Relaxed point defects in CuPt3 (Pm-3m)

Each is one defect in a periodic cell, named by the atoms that it adds and removes. Nearby atoms may have rearranged, and its site needn't be the most stable one. Unless it was free, the lattice is the bulk crystal's, which may come from another functional.

One Pt vacancy (Cu12Pt35), relaxed in r2SCAN:
47
Lattice="3.864 7.7279 3.864 3.864 3.864 -7.7279 -7.7279 3.864 3.864" pbc="T T T"
Cu 3.858 3.905 -7.686
Pt 1.964 3.907 -5.797
Pt 0.015 5.798 -5.795
Pt 5.764 7.685 -5.795
Pt 1.928 1.942 -3.869
Cu 0.007 3.87 -3.865
Pt -1.929 5.807 -3.856
Pt 1.965 5.798 -3.903
Cu 0 7.728 -3.864
Cu 3.87 7.687 -3.906
Pt 5.796 9.66 -3.864
Pt 3.864 5.793 -1.962
Pt 0 1.935 -1.902
Pt -1.926 3.87 -1.926
Pt 1.932 3.864 -1.932
Pt -3.865 5.827 -1.932
Pt 0.008 5.799 -1.919
Pt 1.943 7.726 -1.942
Pt -1.963 7.768 -1.932
Pt -0.015 9.658 -1.933
Pt 3.862 9.663 -1.934
Pt 1.932 11.592 -1.932
Pt -1.917 1.934 0.03
Cu -0.001 3.82 0.043
Pt -1.932 5.796 0
Pt 1.936 5.786 0.005
Cu 0 7.728 0.002
Cu 3.864 7.728 0
Cu -3.863 7.772 -0.043
Pt -1.947 9.658 -0.03
Pt 1.931 9.664 0.006
Cu -0.005 11.595 0.002
Pt -1.901 3.824 1.932
Pt -5.807 3.866 1.942
Pt -3.872 5.793 1.919
Pt 0.001 5.765 1.932
Pt -1.938 7.722 1.926
Pt 1.936 7.725 1.938
Pt 0 9.66 1.932
Pt -1.936 11.594 1.926
Pt -5.829 5.794 3.903
Pt -1.935 5.785 3.856
Cu -3.871 7.722 3.865
Cu 0.005 7.725 3.862
Pt -1.931 9.656 3.858
Cu 0 11.592 3.862
Pt -3.862 9.657 5.798
